Relaxed structures from a DFT study of an O vacancy near the interface of amorphous HfO2 on amorphous InGaZnO4

They can include metastable forms and reference structures, such as a clean host or a free molecule. Learned potentials proposed many of the starting structures, and made any amorphous part.

A periodic cell (Ga20Hf40In20O159Zn20, charge +1, net moment 1 μB), relaxed in r2SCAN:
259
Lattice="11 0 0 0 11 0 0 0 26.3517" pbc="T T T"
O 7.888 1.037 0.04
O 6.088 8.367 0.08
In 1.753 9.288 0.24
O 5.211 0.05 0.44
O 4.418 5.691 0.412
Ga 0.876 4.333 0.713
O 3.483 8.255 0.651
O 10.36 5.563 0.839
In 9.533 2.151 0.916
Zn 5.284 1.998 0.988
O 0.25 7.931 1.105
O 7.642 9.769 1.512
Zn 7.029 7.504 1.583
O 7.214 5.42 1.696
In 4.883 9.557 1.831
O 0.782 10.275 1.837
In 1.915 1.03 1.915
In 9.723 9.557 1.865
O 0.8 2.844 1.983
O 1.874 5.374 1.95
Zn 7.308 0.571 2.104
O 3.699 2.142 2.167
Ga 9.028 5.502 2.24
In 3.694 6.582 2.203
O 6.672 2.395 2.348
O 8.835 7.458 2.281
Ga 0.713 6.776 2.48
O 9.306 0.802 2.624
O 9.257 3.642 2.654
O 5.416 7.737 2.763
O 3.246 10.447 2.817
Zn 2.975 3.76 2.866
Zn 6.249 4.181 2.917
O 2.052 7.825 3.122
O 4.548 4.864 3.419
O 5.888 10.839 3.422
O 10.507 5.925 3.615
Ga 1.665 9.61 3.571
Zn 4.29 0.95 3.7
In 0.148 3.841 3.797
Zn 8.187 2.449 3.888
O 10.402 9.274 3.919
O 1.269 0.612 4.072
O 7.756 5.974 4.523
In 9.194 7.598 4.526
In 10.236 0.365 4.586
O 2.047 4.019 4.564
In 5.886 7.186 4.73
O 3.778 6.83 4.925
Ga 6.875 10.388 4.884
O 6.797 3.293 5.029
O 7.367 8.664 4.983
O 8.209 0.706 5.222
O 10.244 2.611 5.186
O 3.807 1.744 5.376
O 2.147 9.435 5.424
In 3.75 4.796 5.495
Ga 7.34 4.812 5.905
In 2.095 0.622 6.056
Zn 5.468 2.187 6.12
Ga 3.102 8.017 6.106
O 5.732 5.641 6.319
O 6.037 0.109 6.382
O 9.999 7.501 6.48
O 0.027 10.716 6.462
O 4.83 8.508 6.739
Zn 0.485 8.775 6.718
Ga 10.723 3.025 6.925
Ga 7.794 1.009 7.094
O 0.164 4.747 7.359
O 8.405 4.889 7.419
O 1.916 7.406 7.354
O 3.409 4.44 7.519
Ga 4.928 10.17 7.523
O 1.091 1.898 7.578
Ga 9.849 6.065 7.573
O 6.546 2.292 7.741
Zn 5.691 7.019 7.704
O 3.196 10.774 7.712
O 9.285 2.164 7.784
Zn 1.847 5.566 7.96
O 8.499 10.585 8.03
In 10.464 0.344 8.386
O 7.283 7.323 8.726
O 0.685 9.486 8.795
In 7.957 3.468 8.981
Zn 2.181 2.205 9.098
O 5.765 10.471 9.134
Ga 4.337 4.526 9.171
O 4.651 6.418 9.24
Ga 2.433 9.999 9.237
O 10.332 6.563 9.341
In 7.648 9.242 9.317
Zn 5.63 1.46 9.49
O 4.038 2.712 9.59
O 3.727 8.886 9.904
O 2.478 5.429 9.956
Ga 10.96 8.24 9.955
O 6.206 4.444 10.052
O 2.328 0.454 10.322
O 7.36 1.928 10.303
O 10.257 0.716 10.376
Ga 3.269 7.137 10.436
In 6.406 6.581 10.546
O 9.392 8.937 10.613
O 9.194 3.925 10.727
O 1.419 2.769 10.847
Ga 9.736 5.675 10.878
O 1.468 7.841 11.012
Ga 4.965 9.964 11.012
O 6.527 8.812 11.137
In 8.505 0.624 11.422
O 5.164 0.806 11.422
Ga 1.703 4.47 11.377
Zn 0.808 0.718 11.526
In 3.461 1.97 11.621
Zn 6.745 3.25 11.701
O 8.217 6.379 11.651
O 4.549 6.716 11.912
O 0.216 5.406 11.982
O 3.331 4.05 12.243
In 8.514 8.357 12.517
O 4.107 9.523 12.61
In 9.75 3.25 12.689
Ga 1.102 8.228 12.794
O 10.688 1.455 13.02
O 7.82 2.039 12.971
Ga 4.491 5.204 12.974
O 1.034 10.019 13.011
O 8.529 10.373 13.07
O 6.186 4.427 13.2
O 2.535 1.304 13.344
O 10.419 7.585 13.334
Zn 5.307 8.233 13.289
O 0.863 3.877 13.831
Zn 7.62 5.869 13.773
O 7.037 7.674 13.81
Zn 2.967 10.421 13.819
Zn 10.306 10.6 13.798
O 9.27 4.782 13.987
O 1.975 7.108 14.026
Hf 0.305 5.807 14.215
Hf 1.125 2.054 14.531
Hf 6.981 1.105 14.672
O 4.344 5.338 14.834
O 5.125 2.149 15.09
O 4.49 8.258 15.089
O 0.235 0.195 15.476
Hf 5.855 4.032 15.459
O 8.328 0.068 15.61
O 10.308 2.631 15.627
O 7.605 2.77 15.637
O 5.644 10.771 15.666
O 7.278 5.423 15.817
Hf 3.312 6.833 15.801
O 2.861 10.61 15.781
O 10.198 6.077 15.903
O 2.418 2.413 16.04
O 1.693 5.5 16.035
Hf 9.12 4.309 16.121
Hf 4.155 1.078 16.541
Hf 9.633 1.041 16.634
Hf 5.643 8.956 16.617
Hf 1.131 9.88 16.854
O 7.287 7.982 17.049
O 2.097 8.003 17.058
O 10.576 8.323 17.188
O 5.363 4.245 17.332
O 10.876 4.272 17.504
Hf 0.49 6.491 17.472
O 4.595 7.266 17.474
Hf 1.814 3.536 17.642
O 10.524 10.744 17.906
O 5.621 1.356 17.979
O 8.334 4.619 17.958
Hf 6.813 5.99 18.023
Hf 8.87 8.721 18.242
O 9.193 1.995 18.338
O 3.377 2.348 18.348
O 2.291 10.535 18.272
O 5.031 9.763 18.404
O 2.117 5.32 18.636
O 7.922 10.469 18.55
O 0.918 2.293 18.909
Hf 3.406 8.537 19.021
Hf 5.187 3.186 19.134
O 8.084 7.111 19.222
Hf 9.921 3.737 19.271
O 10.537 6.082 19.28
O 5.798 5.299 19.598
Hf 6.243 0.236 19.725
Hf 9.607 0.433 19.725
O 1.506 7.885 19.655
Hf 2.486 0.946 19.784
O 9.874 9.101 19.979
O 6.795 2.417 20.105
O 4.497 1.25 20.387
Hf 1.342 5.86 20.442
O 8.622 4.679 20.481
O 4.197 7.562 20.527
O 0.496 0.218 20.634
O 2.961 9.948 20.565
O 9.643 2.23 20.806
O 4.176 3.809 20.78
O 0.37 4.145 20.822
Hf 9.212 6.554 20.943
O 8.023 0.196 20.958
Hf 0.68 9.177 21.111
O 5.945 9.866 21.364
O 2.243 2.063 21.486
Hf 4.691 5.699 21.539
Hf 7.571 3.434 21.698
O 0.102 7.055 21.744
O 7.93 7.794 21.843
Hf 0.342 2.307 21.931
O 2.55 5.971 22
O 6.539 5.153 22.199
Hf 4.154 9.219 22.232
Hf 4.135 2.338 22.346
Hf 7.881 9.743 22.389
O 2.056 8.7 22.573
O 10.07 9.561 22.561
O 4.016 0.198 22.826
O 6.171 2.395 22.849
O 8.95 5.582 22.835
O 5.087 7.353 22.996
O 4.159 4.291 23.193
O 8.719 2.873 23.286
O 0.573 0.834 23.454
Hf 7.236 6.681 23.526
Hf 1.531 6.982 23.494
O 0.414 3.425 23.567
O 8.504 0.069 24.006
O 7.216 8.734 24.08
O 3.287 2.106 24.305
Hf 9.674 4.416 24.392
Hf 10.384 10.418 24.404
O 6.118 0.3 24.542
O 3.976 9.231 24.466
Hf 7.295 1.998 24.601
O 0.082 6.024 24.585
O 2.953 6.345 24.706
O 5.887 5.812 24.839
Hf 4.126 0.212 24.862
O 0.618 8.617 24.877
Hf 1.207 2.038 25.023
Hf 4.006 4.332 25.168
O 8.486 6.326 25.218
Hf 4.604 7.407 25.31
O 8.22 3.607 25.635
O 5.578 3.044 25.708
Hf 7.264 10.013 25.776
O 10.8 0.77 25.93
O 10.736 3.299 25.937
Hf 10.146 7.259 25.877
O 9.295 9.224 25.889
O 2.254 3.69 25.985
O 2.389 0.364 26.091
Zn 6.833 4.846 26.255

A periodic cell (Ga20Hf40In20O159Zn20), relaxed in r2SCAN:
259
Lattice="11 0 0 0 11 0 0 0 26.3517" pbc="T T T"
O 7.872 1.028 0.037
O 6.075 8.355 0.079
In 1.744 9.273 0.238
O 5.193 0.043 0.434
O 4.407 5.679 0.413
Ga 0.866 4.324 0.711
O 3.473 8.242 0.65
O 10.344 5.55 0.839
In 9.518 2.145 0.911
Zn 5.274 1.99 0.991
O 0.242 7.917 1.101
O 7.621 9.763 1.51
Zn 7.014 7.5 1.593
O 7.198 5.412 1.706
In 4.871 9.552 1.829
O 0.772 10.263 1.828
In 1.898 1.022 1.911
O 1.86 5.367 1.948
In 9.708 9.557 1.859
O 0.785 2.837 1.98
Zn 7.303 0.57 2.106
O 3.682 2.137 2.16
Ga 9.014 5.498 2.242
In 3.683 6.571 2.207
O 6.663 2.396 2.343
O 8.827 7.456 2.271
Ga 0.701 6.768 2.48
O 9.309 0.777 2.598
O 9.243 3.634 2.652
O 5.401 7.734 2.767
O 3.23 10.44 2.811
Zn 2.968 3.748 2.883
Zn 6.238 4.179 2.947
O 2.038 7.82 3.117
O 4.528 4.864 3.428
O 5.868 10.84 3.406
O 10.489 5.921 3.612
Ga 1.648 9.605 3.571
Zn 4.269 0.941 3.699
In 0.137 3.839 3.794
Zn 8.171 2.463 3.899
O 10.393 9.273 3.912
O 1.251 0.613 4.06
O 7.736 5.995 4.527
In 9.182 7.604 4.529
In 10.219 0.365 4.583
O 2.031 4.031 4.566
In 5.863 7.213 4.748
O 3.754 6.837 4.926
Ga 6.856 10.404 4.876
O 6.765 3.335 5.006
O 7.357 8.683 4.957
O 8.182 0.74 5.18
O 10.226 2.615 5.178
O 3.779 1.762 5.359
O 2.139 9.442 5.417
In 3.726 4.815 5.514
Ga 7.316 4.838 5.913
In 2.074 0.626 6.051
Zn 5.44 2.2 6.108
Ga 3.087 8.027 6.114
O 5.718 5.678 6.34
O 6.002 0.133 6.353
O 9.996 7.508 6.474
O 0.023 10.727 6.458
O 4.824 8.526 6.712
Zn 0.468 8.789 6.743
Ga 10.705 3.043 6.919
Ga 7.78 1.031 7.071
O 0.153 4.766 7.342
O 8.389 4.921 7.419
O 1.899 7.424 7.361
O 3.381 4.457 7.536
Ga 4.914 10.184 7.515
O 1.077 1.919 7.557
Ga 9.841 6.088 7.588
O 6.539 2.32 7.703
Zn 5.729 7.08 7.722
O 3.176 10.791 7.71
O 9.261 2.189 7.764
O 8.485 10.559 7.915
Zn 1.821 5.591 7.996
In 10.41 0.348 8.38
O 7.314 7.404 8.739
O 0.662 9.504 8.816
Zn 2.235 2.305 9
In 7.947 3.508 8.984
O 5.746 10.487 9.115
Ga 4.333 4.589 9.19
O 4.643 6.493 9.23
O 10.363 6.559 9.348
Ga 2.405 10.05 9.253
Zn 5.612 1.471 9.445
In 7.682 9.321 9.391
O 4.05 2.744 9.569
O 3.697 8.938 9.922
O 6.176 4.525 10.033
O 2.499 5.456 9.97
Ga 10.993 8.232 9.994
O 2.247 0.515 10.314
O 10.057 0.788 10.341
O 7.274 2.051 10.307
In 6.422 6.628 10.549
Ga 3.281 7.174 10.457
O 1.417 2.853 10.749
O 9.229 3.946 10.704
O 9.446 8.891 10.699
Ga 9.757 5.691 10.908
Ga 4.96 9.96 11.022
O 1.501 7.862 11.053
O 6.475 8.765 11.175
In 8.228 0.461 11.333
Zn 0.655 1.059 11.305
O 5.157 0.803 11.383
Ga 1.723 4.502 11.414
In 3.444 1.941 11.588
Zn 6.629 3.259 11.69
O 8.23 6.383 11.682
O 4.533 6.719 11.935
O 0.257 5.468 11.984
O 3.381 4.03 12.19
In 8.566 8.368 12.598
O 4.146 9.543 12.647
In 9.558 3.139 12.65
Ga 1.128 8.176 12.849
O 7.753 1.972 12.943
O 10.758 1.503 13.002
Ga 4.485 5.202 12.981
O 6.193 4.425 13.198
O 8.56 10.398 13.17
Zn 5.344 8.231 13.284
O 1.114 9.911 13.261
O 2.602 1.313 13.361
O 10.44 7.54 13.38
Zn 7.649 5.856 13.745
Zn 10.389 10.634 13.726
O 1.02 3.908 13.78
O 7.066 7.665 13.849
Zn 2.984 10.419 13.852
O 9.299 4.726 13.96
O 2.012 7.012 14.041
Hf 0.315 5.753 14.193
Hf 1.184 2.095 14.495
Hf 7.032 1.026 14.684
O 4.355 5.285 14.844
O 5.182 2.108 15.075
O 4.504 8.206 15.091
Hf 5.893 3.991 15.436
O 0.292 0.247 15.5
O 7.656 2.742 15.61
O 10.367 2.673 15.6
O 8.356 0.054 15.713
O 5.674 10.732 15.663
O 7.3 5.399 15.803
Hf 3.314 6.782 15.797
O 2.915 10.591 15.844
O 10.22 6.039 15.899
O 2.474 2.417 16.032
Hf 9.132 4.296 16.115
O 1.721 5.431 16.098
Hf 4.183 1.077 16.525
Hf 9.701 1.067 16.618
Hf 5.626 8.928 16.618
Hf 1.122 9.857 16.833
O 2.091 7.969 17.041
O 7.275 7.959 17.052
O 10.575 8.293 17.181
O 5.394 4.21 17.318
O 10.877 4.254 17.529
Hf 0.495 6.465 17.475
O 4.581 7.244 17.492
Hf 1.822 3.526 17.623
O 10.488 10.701 17.898
O 5.631 1.338 17.984
O 8.337 4.598 17.959
Hf 6.815 5.965 18.013
Hf 8.867 8.71 18.226
O 9.199 1.976 18.335
O 3.379 2.325 18.348
O 2.226 10.463 18.31
O 5.008 9.749 18.409
O 7.892 10.427 18.595
O 2.13 5.281 18.668
O 0.921 2.25 18.88
Hf 3.391 8.513 19.01
Hf 5.184 3.167 19.126
O 8.088 7.091 19.21
Hf 9.91 3.72 19.275
O 10.537 6.061 19.289
O 5.792 5.281 19.59
Hf 6.231 0.212 19.728
Hf 9.586 0.412 19.715
O 1.502 7.85 19.658
Hf 2.47 0.926 19.766
O 9.87 9.059 19.98
O 6.788 2.403 20.106
O 4.484 1.23 20.386
Hf 1.333 5.829 20.448
O 8.617 4.669 20.489
O 4.188 7.55 20.534
O 0.471 0.2 20.636
O 2.944 9.925 20.576
O 9.628 2.211 20.804
O 4.172 3.792 20.778
O 0.365 4.11 20.821
Hf 9.205 6.551 20.935
O 8.015 0.188 20.973
Hf 0.678 9.156 21.099
O 5.935 9.848 21.372
O 2.23 2.037 21.474
Hf 4.681 5.685 21.532
Hf 7.558 3.421 21.695
O 0.094 7.035 21.752
O 7.913 7.779 21.84
Hf 0.329 2.275 21.923
O 2.542 5.954 22.006
O 6.526 5.14 22.197
Hf 4.141 9.201 22.226
Hf 4.122 2.319 22.335
Hf 7.873 9.729 22.39
O 2.041 8.684 22.579
O 10.058 9.542 22.562
O 4.004 0.182 22.823
O 6.155 2.381 22.847
O 8.939 5.575 22.838
O 5.076 7.336 23
O 4.146 4.274 23.191
O 8.699 2.861 23.287
O 0.567 0.811 23.453
Hf 7.224 6.667 23.524
Hf 1.516 6.968 23.493
O 0.394 3.4 23.561
O 8.493 0.053 24.009
O 7.208 8.718 24.083
O 3.271 2.091 24.298
Hf 9.66 4.403 24.389
Hf 10.373 10.401 24.401
O 6.105 0.286 24.537
O 3.962 9.217 24.467
Hf 7.276 1.988 24.6
O 0.07 6.008 24.59
O 2.941 6.331 24.708
O 5.876 5.795 24.84
Hf 4.112 0.199 24.858
O 0.604 8.602 24.878
Hf 1.193 2.026 25.018
Hf 3.995 4.32 25.163
O 8.471 6.313 25.221
Hf 4.593 7.393 25.309
O 8.207 3.597 25.636
O 5.564 3.029 25.703
Hf 7.251 10.002 25.775
O 10.784 0.763 25.924
O 10.726 3.292 25.934
Hf 10.131 7.245 25.88
O 9.283 9.214 25.894
O 2.242 3.679 25.979
O 2.374 0.351 26.086
Zn 6.823 4.84 26.264

A periodic cell (Ga20Hf40In20O159Zn20, charge +1, net moment 1 μB), relaxed in r2SCAN:
259
Lattice="11 0 0 0 11 0 0 0 26.3517" pbc="T T T"
O 7.813 1.054 0.056
O 6.009 8.397 0.115
In 1.697 9.319 0.234
O 5.145 0.082 0.449
O 4.334 5.72 0.43
Ga 0.818 4.354 0.729
O 3.409 8.275 0.673
In 9.454 2.195 0.91
O 10.307 5.586 0.859
Zn 5.215 2.023 1.014
O 0.211 7.95 1.11
O 7.589 9.79 1.537
Zn 6.97 7.544 1.62
O 7.151 5.46 1.726
In 4.819 9.576 1.832
O 0.726 10.299 1.84
In 1.852 1.054 1.921
In 9.674 9.592 1.871
O 0.732 2.86 1.987
O 1.813 5.383 1.979
Zn 7.249 0.6 2.103
O 3.636 2.159 2.188
In 3.633 6.6 2.234
O 6.628 2.43 2.331
Ga 8.968 5.532 2.262
O 8.793 7.49 2.281
Ga 0.657 6.797 2.488
O 9.251 0.849 2.635
O 9.207 3.676 2.663
O 5.348 7.764 2.794
O 3.189 10.46 2.827
Zn 2.924 3.781 2.886
Zn 6.199 4.2 2.94
O 1.993 7.84 3.144
O 4.495 4.875 3.44
O 5.83 10.87 3.417
O 10.453 5.952 3.631
Ga 1.612 9.626 3.586
Zn 4.218 0.957 3.716
In 0.099 3.868 3.801
Zn 8.155 2.45 3.869
O 10.356 9.308 3.926
O 1.239 0.62 4.092
O 7.706 6.001 4.51
In 9.146 7.628 4.525
In 10.21 0.393 4.606
O 1.994 4.01 4.585
In 5.815 7.2 4.756
O 3.697 6.809 4.947
Ga 6.841 10.399 4.854
O 6.766 3.297 5.005
O 7.316 8.674 4.976
O 8.183 0.702 5.216
O 10.217 2.628 5.195
O 3.766 1.754 5.4
O 2.09 9.43 5.447
In 3.691 4.781 5.53
Ga 7.308 4.82 5.875
In 2.06 0.625 6.09
Zn 5.455 2.169 6.099
Ga 3.037 8.003 6.129
O 5.691 5.621 6.306
O 6.015 0.099 6.362
O 9.972 7.535 6.466
O 10.998 10.765 6.501
O 4.803 8.466 6.708
Zn 0.438 8.821 6.742
Ga 10.7 3.047 6.931
Ga 7.805 0.988 7.085
O 0.152 4.768 7.357
O 8.403 4.885 7.364
O 1.882 7.437 7.43
Ga 9.832 6.083 7.538
Ga 4.926 10.129 7.487
O 1.061 1.921 7.619
O 3.36 4.46 7.558
O 6.545 2.267 7.704
Zn 5.653 6.981 7.707
O 3.198 10.737 7.708
O 9.27 2.165 7.779
Zn 1.816 5.585 8.038
O 8.53 10.6 8.062
In 10.464 0.409 8.469
O 7.297 7.269 8.672
O 0.666 9.542 8.823
In 7.912 3.48 8.934
Zn 2.129 2.224 9.146
O 5.805 10.384 9.075
Ga 4.295 4.484 9.227
O 4.644 6.389 9.245
Ga 2.451 9.963 9.234
O 10.353 6.62 9.287
In 7.684 9.179 9.268
Zn 5.635 1.393 9.407
O 4.032 2.624 9.511
O 3.743 8.857 9.922
O 6.197 4.421 10.027
O 2.493 5.368 10.041
Ga 10.979 8.262 9.967
O 2.288 0.402 10.332
O 7.326 1.939 10.268
Ga 3.28 7.098 10.446
O 10.2 0.854 10.489
O 9.285 3.919 10.523
In 6.451 6.535 10.518
O 9.416 8.978 10.642
Ga 9.808 5.654 10.783
O 1.447 2.696 10.944
O 1.49 7.845 11
Ga 5.039 9.859 10.986
O 6.6 8.736 11.102
In 8.346 0.492 11.338
O 5.236 0.691 11.321
In 3.517 1.809 11.542
Zn 0.771 0.515 11.573
Ga 1.817 4.366 11.551
O 8.299 6.334 11.588
Zn 6.745 3.156 11.707
O 0.219 5.311 11.916
O 4.603 6.703 11.886
O 3.63 3.915 12.021
In 9.89 3.093 12.376
In 8.603 8.355 12.551
O 4.279 9.436 12.639
Ga 1.134 8.255 12.789
O 8.021 2.038 12.897
Ga 4.563 5.17 12.88
O 0.858 10.023 12.917
O 6.257 4.388 13.136
O 8.473 10.424 13.124
O 10.961 1.537 13.203
O 10.48 7.501 13.286
Zn 5.47 8.11 13.307
O 2.957 1.153 13.438
O 1.423 3.984 13.562
Zn 7.848 5.694 13.579
O 7.184 7.488 13.756
O 9.521 4.547 13.9
O 2.044 7.058 13.9
Zn 10.437 10.693 13.985
Hf 0.38 5.724 14.098
Zn 3.755 10.498 14.065
Hf 1.544 2.174 14.4
Hf 7.665 0.855 14.689
O 4.333 5.353 14.733
O 4.563 8.21 15.061
O 5.79 2.104 15.157
Hf 5.815 4.107 15.326
O 6.531 10.483 15.548
O 9.287 10.995 15.513
O 7.418 5.183 15.585
O 0.873 0.28 15.701
Hf 3.216 6.87 15.714
O 8.556 2.395 15.784
O 2.94 2.696 15.845
O 0.203 2.889 15.818
O 10.255 6.067 15.776
O 1.7 5.393 15.994
O 3.914 10.67 15.993
Hf 9.234 4.303 16.083
Hf 4.449 1.453 16.579
O 1.732 7.958 16.616
Hf 5.504 9.152 16.611
Hf 10.198 1.35 16.743
Hf 0.852 9.754 17
O 7.033 7.916 17.149
O 5.432 4.235 17.262
O 10.342 8.227 17.294
Hf 1.748 3.532 17.366
Hf 0.411 6.455 17.427
O 4.193 7.479 17.491
O 10.776 4.352 17.61
O 8.299 4.689 17.895
O 10.345 10.669 17.991
O 5.725 1.453 18.071
Hf 6.784 5.994 18.075
O 2.239 10.316 18.245
O 0.921 1.944 18.33
O 3.363 2.442 18.304
Hf 8.686 8.736 18.297
O 9.227 2.031 18.39
O 2.005 5.272 18.557
O 5.062 9.819 18.579
O 7.797 10.487 18.68
Hf 3.419 8.609 19.101
Hf 5.132 3.274 19.181
Hf 9.753 3.843 19.326
O 10.461 6.113 19.33
O 7.967 7.114 19.287
Hf 2.406 0.922 19.65
O 5.662 5.37 19.579
O 1.485 7.879 19.572
Hf 9.45 0.49 19.737
Hf 6.153 0.241 19.821
O 9.765 8.948 20.041
O 6.727 2.542 20.183
O 4.412 1.3 20.357
Hf 1.278 5.834 20.365
O 8.49 4.788 20.504
O 0.366 0.244 20.573
O 2.837 10.031 20.62
O 0.376 4.048 20.669
O 4.154 7.654 20.657
O 4.09 3.87 20.804
O 9.546 2.297 20.853
O 7.932 0.257 21.049
Hf 9.158 6.675 20.968
Hf 0.607 9.188 21.083
O 2.152 2.05 21.343
O 5.866 9.907 21.474
Hf 4.579 5.755 21.602
O 0.07 7.059 21.741
Hf 7.486 3.522 21.773
Hf 0.277 2.281 21.917
O 7.831 7.838 21.899
O 2.457 5.981 21.97
O 6.43 5.218 22.233
Hf 4.03 2.364 22.323
Hf 4.053 9.26 22.294
Hf 7.793 9.787 22.452
O 1.965 8.717 22.575
O 10.017 9.589 22.562
O 3.934 0.251 22.842
O 8.868 5.598 22.846
O 6.058 2.447 22.877
O 4.994 7.395 23.088
O 4.056 4.327 23.208
O 0.529 0.841 23.447
O 8.603 2.907 23.356
O 0.322 3.438 23.531
Hf 1.449 6.988 23.474
Hf 7.163 6.712 23.563
O 8.447 0.071 24.047
O 7.155 8.745 24.139
O 3.183 2.145 24.282
Hf 9.593 4.442 24.421
Hf 10.332 10.43 24.409
O 6.056 0.307 24.541
O 3.874 9.287 24.507
Hf 7.181 2.036 24.642
O 0.006 6.046 24.589
O 2.876 6.369 24.707
Hf 4.058 0.27 24.877
O 5.816 5.824 24.873
O 0.552 8.635 24.886
Hf 1.132 2.072 25.016
Hf 3.934 4.364 25.181
O 8.423 6.33 25.246
Hf 4.521 7.433 25.334
O 5.487 3.038 25.707
O 8.156 3.622 25.708
Hf 7.205 10.036 25.802
O 10.727 0.806 25.922
O 10.68 3.338 25.932
Hf 10.09 7.282 25.898
O 9.242 9.243 25.918
O 2.189 3.711 25.997
O 2.321 0.412 26.104
Zn 6.794 4.903 26.282
